Relaxed structures: I4/mmm Y2BiO2(103) on Fm-3m CoSi2(110)

4 cells of Y2BiO2(103) on 7 of CoSi2(110), with [3-1-1] along [1-11]; the film is strained by +2.1% and +0.1% in the plane and −0.9% along its normal. The learned potential PET-MAD placed the film on the substrate, for up to three pairs of terminations. DFT then relaxed up to 6 Å on each side of the interface, with the rest of the substrate held and the rest of the film rigid, and the same atoms of each slab alone.

The interface (16 Bi, 49 Co, 32 O, 98 Si and 32 Y atoms), relaxed in r2SCAN+rVV10:
227
Lattice="-7.5065 5.3079 0 -11.2598 -10.6159 0 0 0 38.4" pbc="T T F"
Co -15.018 -5.305 7.637
Co -11.264 -5.305 7.637
Co -7.511 -5.305 7.637
Co -11.264 0.003 7.637
Co -7.511 0.003 7.637
Co -3.758 0.003 7.637
Co -0.005 0.003 7.637
Si -16.893 -6.584 7.701
Si -13.14 -6.584 7.701
Si -9.386 -6.584 7.701
Si -16.892 -4.029 7.706
Si -13.139 -4.029 7.706
Si -9.386 -4.029 7.706
Si -5.633 -4.029 7.706
Si -13.14 -1.276 7.701
Si -9.387 -1.276 7.701
Si -5.633 -1.276 7.701
Si -1.88 -1.276 7.701
Si -9.386 1.279 7.706
Si -5.633 1.279 7.706
Si -1.879 1.279 7.706
Si -11.26 -9.294 9.48
Co -13.137 -7.959 9.507
Co -9.384 -7.959 9.507
Si -15.013 -6.623 9.48
Si -11.26 -6.623 9.48
Si -7.507 -6.623 9.48
Si -15.013 -3.986 9.48
Si -11.26 -3.986 9.48
Si -7.506 -3.986 9.48
Co -13.137 -2.651 9.507
Co -9.384 -2.651 9.507
Co -5.631 -2.651 9.507
Si -11.26 -1.315 9.48
Si -7.507 -1.315 9.48
Si -3.753 -1.315 9.48
Si -11.26 1.322 9.48
Si -7.506 1.322 9.48
Si -3.753 1.322 9.48
Co -9.384 2.656 9.507
Co -5.631 2.656 9.507
Si -7.507 3.992 9.48
Co -15.015 -5.307 11.348
Co -11.262 -5.307 11.348
Co -7.508 -5.307 11.348
Co -11.262 0 11.348
Co -7.509 0 11.348
Co -3.755 0 11.348
Co -0.002 0.001 11.348
Si -16.89 -6.629 11.382
Si -13.137 -6.629 11.382
Si -9.383 -6.629 11.382
Si -16.89 -3.981 11.38
Si -13.137 -3.981 11.38
Si -9.384 -3.981 11.38
Si -5.63 -3.981 11.38
Si -13.137 -1.321 11.382
Si -9.383 -1.321 11.382
Si -5.63 -1.321 11.382
Si -1.877 -1.321 11.382
Si -9.384 1.327 11.38
Si -5.63 1.327 11.38
Si -1.877 1.327 11.38
Si -11.26 -9.289 13.231
Co -13.136 -7.962 13.231
Co -9.383 -7.962 13.231
Si -15.013 -6.635 13.231
Si -11.26 -6.635 13.231
Si -7.506 -6.635 13.231
Si -15.013 -3.981 13.231
Si -11.26 -3.981 13.231
Si -7.507 -3.981 13.231
Co -13.136 -2.654 13.231
Co -9.383 -2.654 13.231
Co -5.63 -2.654 13.231
Si -11.26 -1.327 13.231
Si -7.506 -1.327 13.231
Si -3.753 -1.327 13.231
Si -11.26 1.327 13.231
Si -7.507 1.327 13.231
Si -3.753 1.327 13.231
Co -9.383 2.654 13.231
Co -5.63 2.654 13.231
Si -7.507 3.981 13.231
Si -9.378 -6.584 15.037
Si -13.14 -6.594 15.055
Co -15.027 -5.312 15.087
Co -11.26 -5.283 15.103
Co -7.473 -5.313 15.111
Si -16.916 -4.014 15.052
Si -13.141 -3.984 15.081
Si -9.354 -3.989 15.091
Si -5.599 -3.992 15.124
Si -9.354 -1.358 15.124
Si -13.102 -1.33 15.11
Co -11.217 0 15.141
Co -7.49 -0.007 15.139
Co -3.779 -0.026 15.123
Co -0.04 -0.003 15.127
Si -1.901 1.318 15.085
Si -5.658 1.357 15.132
Si -5.66 3.985 15.117
Si -5.629 -1.387 15.152
Si -1.883 -1.366 15.166
Si -9.357 1.352 15.165
Co -9.411 -7.928 16.82
Co -13.191 -7.892 16.888
Si -15.043 -3.979 16.912
Si -3.791 1.449 16.86
Si -11.308 -9.245 16.972
Si -7.508 -6.66 16.951
Si -15.067 -6.574 16.983
Si -11.299 -6.601 16.965
Si -11.223 -4.038 17.018
Co -13.111 -2.687 16.974
Co -9.328 -2.737 16.993
Si -11.177 -1.372 16.987
Si -7.46 -1.38 16.97
Si -3.728 -1.38 16.98
Si -7.499 1.283 17.039
Si -7.463 -4.108 17.059
Co -5.587 -2.782 17.095
Si -11.198 1.229 17.085
Co -5.709 2.738 17.064
Si -7.559 4.099 17.07
Co -9.348 2.657 17.18
Co -3.771 0.155 18.636
Si -9.523 -6.749 18.724
Si -13.176 -4.1 18.675
Si -16.81 -3.897 18.651
Si -13.042 -1.355 18.693
Si -5.533 -1.194 18.66
Si -13.2 -9.193 18.753
Si -13.176 -6.652 18.801
Si -9.313 -4.083 18.774
Si -9.198 -1.465 18.849
Si -9.34 1.139 18.83
Si -5.65 1.332 18.808
Si -17.006 -6.519 18.857
Co -15.059 -5.283 18.863
Si -5.568 -4.164 18.883
Si -1.887 -1.121 18.935
Co -7.43 -0.114 18.896
Co -11.236 -10.39 18.974
Co -7.508 -5.555 18.955
Co -11.286 -5.348 18.997
Co -11.143 -0.216 18.992
O -5.363 -3.654 20.516
O -2.288 -1.435 20.606
O -10.648 -9.537 20.845
O -7.872 -6.549 20.772
Bi -15.359 -6.642 21.196
Bi -12.563 -3.902 21.262
Bi -7.439 1.269 21.287
Y -12.068 -7.895 21.382
Y -6.842 -2.143 21.386
Bi -10.415 -1.379 21.381
Y -3.805 0.32 21.367
Y -10.848 2.121 21.423
Y -6.073 -5.685 21.514
Y -9.418 -5.119 21.474
Y -16.21 -3.229 21.468
Y -7.829 4.608 21.615
O -4.746 -1.565 22.07
O -10.185 -7.073 22.214
O -7.517 -4.139 22.152
O -1.821 0.879 22.163
O -12.609 -7.301 23.525
O -4.217 0.751 23.53
O -9.813 -4.644 23.617
O -7.052 -1.883 23.565
Y -10.65 -6.593 24.344
Y -14.062 -5.735 24.304
Bi -17.515 -4.869 24.316
Y -7.852 -3.838 24.328
Y -11.266 -3.092 24.34
Bi -14.556 -2.062 24.256
Y -5.064 -1.178 24.267
Y -8.479 -0.354 24.316
Bi -11.874 0.564 24.273
Y -2.22 1.411 24.301
Y -5.646 2.278 24.315
Bi -9.263 3.004 24.281
O -14.921 -7.635 25.003
O -12.111 -5.016 25.021
O -9.32 -2.303 25.003
O -6.497 0.364 25.01
O -14.429 -5.332 26.481
O -11.614 -2.678 26.481
O -8.8 -0.024 26.481
O -5.984 2.63 26.481
Y -15.868 -3.789 27.142
Y -13.054 -1.135 27.142
Y -10.239 1.519 27.142
Y -7.424 4.173 27.142
Bi -11.782 -8.211 27.192
Y -15.264 -7.268 27.212
Bi -8.967 -5.557 27.192
Y -12.448 -4.614 27.212
Bi -6.152 -2.903 27.192
Y -9.634 -1.96 27.212
Bi -3.337 -0.249 27.192
Y -6.819 0.694 27.212
O -16.72 -5.709 27.885
O -13.905 -3.055 27.885
O -11.09 -0.401 27.885
O -8.275 2.253 27.885
O -16.131 -3.508 29.373
O -13.316 -0.854 29.373
O -10.501 1.8 29.373
O -7.686 4.454 29.373
Y -16.98 -5.428 30.019
Y -14.165 -2.774 30.019
Y -11.35 -0.12 30.019
Y -8.535 2.534 30.019
Y -10.036 -7.318 30.143
Bi -13.446 -6.383 30.076
Y -7.221 -4.664 30.143
Bi -10.631 -3.729 30.076
Y -4.406 -2.01 30.143
Bi -7.816 -1.075 30.076
Y -1.591 0.644 30.143
Bi -5.001 1.579 30.076
O -10.888 -9.233 30.842
O -8.073 -6.579 30.842
O -5.258 -3.925 30.842
O -2.443 -1.271 30.842

The strained slab of I4/mmm Y2BiO2(103) alone (16 Bi, 32 O and 32 Y atoms), relaxed in r2SCAN+rVV10:
80
Lattice="-7.5065 5.3079 0 -11.2598 -10.6159 0 0 0 24" pbc="T T F"
O -10.952 -9.038 6.909
O -8.135 -6.398 6.909
O -5.334 -3.724 6.895
O -2.522 -1.051 6.893
Y -8.98 -8.315 7.598
Y -6.171 -5.654 7.579
Y -3.373 -2.969 7.569
Y -0.544 -0.338 7.587
Y -12.368 -7.524 7.744
Bi -15.877 -6.539 7.731
Y -9.56 -4.884 7.747
Bi -13.022 -3.901 7.693
Y -6.767 -2.223 7.73
Bi -10.312 -1.346 7.688
Y -3.937 0.46 7.731
Bi -7.551 1.378 7.758
O -4.794 -1.469 8.349
O -10.391 -6.817 8.388
O -7.584 -4.154 8.374
O -1.958 1.163 8.376
O -12.636 -7.242 9.875
O -9.816 -4.6 9.882
O -7.014 -1.934 9.864
O -4.2 0.728 9.864
Y -5.657 2.287 10.549
Y -10.678 -6.507 10.611
Y -14.093 -5.681 10.551
Bi -17.613 -4.735 10.582
Y -7.865 -3.846 10.601
Y -11.277 -3.04 10.552
Bi -14.742 -2.023 10.586
Y -5.062 -1.181 10.588
Y -8.473 -0.378 10.553
Bi -11.954 0.605 10.572
Y -2.242 1.466 10.603
Bi -9.187 3.198 10.562
O -14.928 -7.621 11.3
O -12.108 -4.976 11.305
O -9.296 -2.32 11.303
O -6.486 0.34 11.298
O -14.411 -5.337 12.735
O -11.596 -2.683 12.735
O -8.781 -0.029 12.735
O -5.966 2.625 12.735
Bi -11.764 -8.216 13.446
Bi -8.949 -5.562 13.446
Y -15.85 -3.794 13.396
Bi -6.134 -2.908 13.446
Y -13.035 -1.141 13.396
Bi -3.319 -0.254 13.446
Y -10.22 1.514 13.396
Y -7.405 4.168 13.396
Y -15.245 -7.273 13.467
Y -12.43 -4.619 13.467
Y -9.615 -1.965 13.467
Y -6.8 0.689 13.467
O -16.701 -5.714 14.14
O -13.886 -3.06 14.14
O -11.071 -0.406 14.14
O -8.256 2.248 14.14
O -16.113 -3.513 15.628
O -13.298 -0.859 15.628
O -10.483 1.795 15.628
O -7.668 4.449 15.628
Bi -13.427 -6.388 16.331
Y -16.961 -5.433 16.274
Bi -10.612 -3.734 16.331
Y -14.146 -2.78 16.274
Bi -7.798 -1.081 16.331
Y -11.332 -0.126 16.274
Bi -4.983 1.574 16.331
Y -8.517 2.528 16.274
Y -10.017 -7.323 16.398
Y -7.202 -4.669 16.398
Y -4.388 -2.015 16.398
Y -1.573 0.639 16.398
O -10.87 -9.238 17.097
O -8.055 -6.584 17.097
O -5.24 -3.93 17.097
O -2.425 -1.276 17.097
